Relaxed structures: Im-3m W(110) on Pmc21 AlGaN2(110) [wurtzite (10-10)]

9 cells of W(110) on 2 of AlGaN2(110), with [1-13] along [001]; the film is strained by +4.1% and −3.4% in the plane and −0.2% along its normal. The learned potential PET-MAD placed the film on the substrate, for up to three pairs of terminations. DFT then relaxed up to 6 Å on each side of the interface, with the rest of the substrate held and the rest of the film rigid, and the same atoms of each slab alone.

The interface (Al28Ga28N56W54), relaxed in r2SCAN+rVV10:
166
Lattice="5.0877 0 0 0 12.5553 0 0 0 44.8" pbc="T T F"
N 0.664 0.733 7.205
N 0.598 3.94 7.203
N 0.664 7.01 7.205
N 0.598 10.217 7.203
Al 2.41 0.768 7.428
Ga 2.391 3.917 7.428
Al 2.41 7.046 7.428
Ga 2.391 10.195 7.428
Ga 0.029 2.321 7.98
Al 0.021 5.492 7.987
N 3.219 5.51 8.019
Ga 0.029 8.599 7.98
Al 0.021 11.77 7.987
N 3.219 11.788 8.019
N 3.162 2.312 8.08
N 3.162 8.59 8.08
N 0.655 2.307 9.901
Al 2.534 2.336 9.921
N 0.578 5.511 9.859
Ga 2.524 5.49 9.92
N 0.655 8.585 9.901
Al 2.534 8.614 9.921
N 0.578 11.789 9.859
Ga 2.524 11.767 9.92
Al 0.013 0.778 10.771
N 3.203 0.804 10.761
Ga 0.016 3.901 10.774
N 3.137 3.882 10.797
Al 0.013 7.056 10.771
N 3.203 7.082 10.761
Ga 0.016 10.179 10.774
N 3.137 10.16 10.797
N 0.58 0.807 12.576
Ga 2.542 0.782 12.591
N 0.655 3.876 12.617
Al 2.544 3.908 12.598
N 0.58 7.085 12.576
Ga 2.542 7.059 12.591
N 0.655 10.154 12.617
Al 2.544 10.186 12.598
Al 0 2.348 13.5
N 3.199 2.38 13.481
N 3.124 5.449 13.521
Ga 5.086 5.475 13.507
Al 0 8.626 13.5
N 3.199 8.658 13.481
N 3.124 11.727 13.521
Ga 5.086 11.752 13.507
N 0.58 2.379 15.296
Ga 2.542 2.354 15.311
N 0.655 5.448 15.336
Al 2.544 5.481 15.318
Ga 2.542 8.631 15.311
N 0.58 8.657 15.296
N 0.655 11.726 15.336
Al 2.544 11.758 15.318
N 3.124 0.744 16.241
Ga 5.086 0.769 16.227
Al 0 3.92 16.22
N 3.199 3.952 16.201
N 3.124 7.022 16.241
Ga 5.086 7.047 16.227
Al 0 10.198 16.22
N 3.199 10.23 16.201
Al 2.544 0.775 18.038
Ga 2.542 3.926 18.031
N 0.58 3.951 18.016
Al 2.544 7.053 18.038
N 0.58 10.229 18.016
Ga 2.542 10.204 18.031
N 0.655 0.743 18.056
N 0.655 7.02 18.056
Ga 5.086 2.341 18.947
Al 0 5.492 18.939
N 3.199 5.524 18.921
Ga 5.086 8.619 18.947
Al 0 11.77 18.939
N 3.199 11.802 18.921
N 3.124 2.316 18.961
N 3.124 8.594 18.961
N 0.582 5.518 20.719
N 0.594 11.794 20.728
N 0.651 2.31 20.769
Al 2.542 2.336 20.761
Ga 2.538 5.508 20.754
N 0.66 8.601 20.76
Al 2.55 8.64 20.772
Ga 2.552 11.77 20.768
Ga 5.066 3.915 21.631
Al 0 7.063 21.62
Al 0.006 0.774 21.65
N 3.204 0.809 21.663
N 3.117 3.891 21.657
N 3.2 7.111 21.655
Ga 0.013 10.194 21.66
N 3.144 10.172 21.732
N 0.614 0.787 23.435
N 0.649 3.88 23.442
N 0.609 7.063 23.38
Ga 2.56 0.78 23.52
Al 2.523 3.908 23.455
Ga 2.563 7.096 23.508
N 0.696 10.142 23.465
Al 2.59 10.205 23.57
Al 0.009 2.346 24.318
N 3.22 2.412 24.319
N 3.104 5.45 24.317
Ga 0.021 5.462 24.394
Al 0.095 8.567 24.351
N 3.242 8.695 24.52
Ga 0.084 11.726 24.455
N 3.123 11.758 24.526
W 3.283 2.574 26.408
W 2.824 5.412 26.354
W 2.249 8.175 26.531
W 1.622 10.969 26.616
W 3.8 12.394 26.604
W 1.002 1.207 26.674
W 0.539 3.978 26.662
W 0.049 6.771 26.724
W 4.434 9.589 26.679
W 2.472 0.523 28.802
W 4.733 1.902 28.785
W 1.931 3.313 28.78
W 4.174 4.674 28.765
W 1.368 6.095 28.796
W 3.598 7.471 28.787
W 0.784 8.892 28.8
W 3.031 10.276 28.803
W 0.204 11.665 28.802
W 1.054 1.216 31.024
W 3.319 2.607 31.024
W 0.5 4 31.01
W 2.77 5.388 31.025
W 5.03 6.783 31.02
W 2.203 8.18 31.02
W 4.458 9.575 31.026
W 1.626 10.978 31.028
W 3.882 12.373 31.023
W 2.478 0.512 33.25
W 4.739 1.907 33.25
W 1.913 3.303 33.25
W 4.174 4.698 33.25
W 1.347 6.093 33.25
W 3.608 7.488 33.25
W 0.782 8.883 33.25
W 3.043 10.278 33.25
W 0.217 11.673 33.25
W 1.069 1.21 35.475
W 3.33 2.605 35.475
W 0.504 4 35.475
W 2.765 5.395 35.475
W 5.026 6.79 35.475
W 2.2 8.185 35.475
W 4.461 9.58 35.475
W 1.634 10.975 35.475
W 3.896 12.37 35.475
W 2.487 0.513 37.615
W 4.748 1.908 37.615
W 1.922 3.303 37.615
W 4.183 4.698 37.615
W 1.356 6.093 37.615
W 3.617 7.488 37.615
W 0.791 8.883 37.615
W 3.052 10.278 37.615
W 0.226 11.673 37.615

The strained slab of Im-3m W(110) alone (W54), relaxed in r2SCAN+rVV10:
54
Lattice="5.0877 0 0 0 12.5553 0 0 0 24" pbc="T T F"
W 1.068 1.198 6.506
W 3.329 2.593 6.506
W 0.503 3.988 6.506
W 2.764 5.383 6.506
W 5.025 6.778 6.507
W 2.198 8.174 6.507
W 4.459 9.569 6.506
W 1.633 10.964 6.506
W 3.894 12.359 6.506
W 1.349 6.081 8.65
W 2.479 0.501 8.65
W 4.741 1.896 8.65
W 1.914 3.291 8.65
W 4.176 4.686 8.65
W 3.61 7.476 8.65
W 0.784 8.872 8.65
W 3.045 10.267 8.65
W 0.218 11.662 8.65
W 1.066 1.199 10.891
W 3.327 2.594 10.891
W 0.501 3.989 10.891
W 2.762 5.384 10.891
W 5.023 6.779 10.891
W 2.196 8.174 10.891
W 4.458 9.569 10.89
W 1.631 10.964 10.891
W 3.892 12.359 10.891
W 2.479 0.502 13.117
W 4.74 1.897 13.117
W 1.914 3.292 13.117
W 4.175 4.687 13.117
W 1.348 6.082 13.117
W 3.61 7.477 13.117
W 0.783 8.872 13.117
W 3.044 10.267 13.117
W 0.218 11.662 13.117
W 1.07 1.199 15.342
W 3.331 2.595 15.342
W 0.505 3.989 15.342
W 2.766 5.384 15.342
W 5.027 6.78 15.342
W 2.201 8.175 15.342
W 4.462 9.57 15.342
W 1.635 10.965 15.342
W 3.897 12.36 15.342
W 2.488 0.503 17.482
W 4.749 1.898 17.482
W 1.923 3.293 17.482
W 4.184 4.688 17.482
W 1.357 6.083 17.482
W 3.619 7.478 17.482
W 0.792 8.873 17.482
W 3.053 10.268 17.482
W 0.227 11.663 17.482
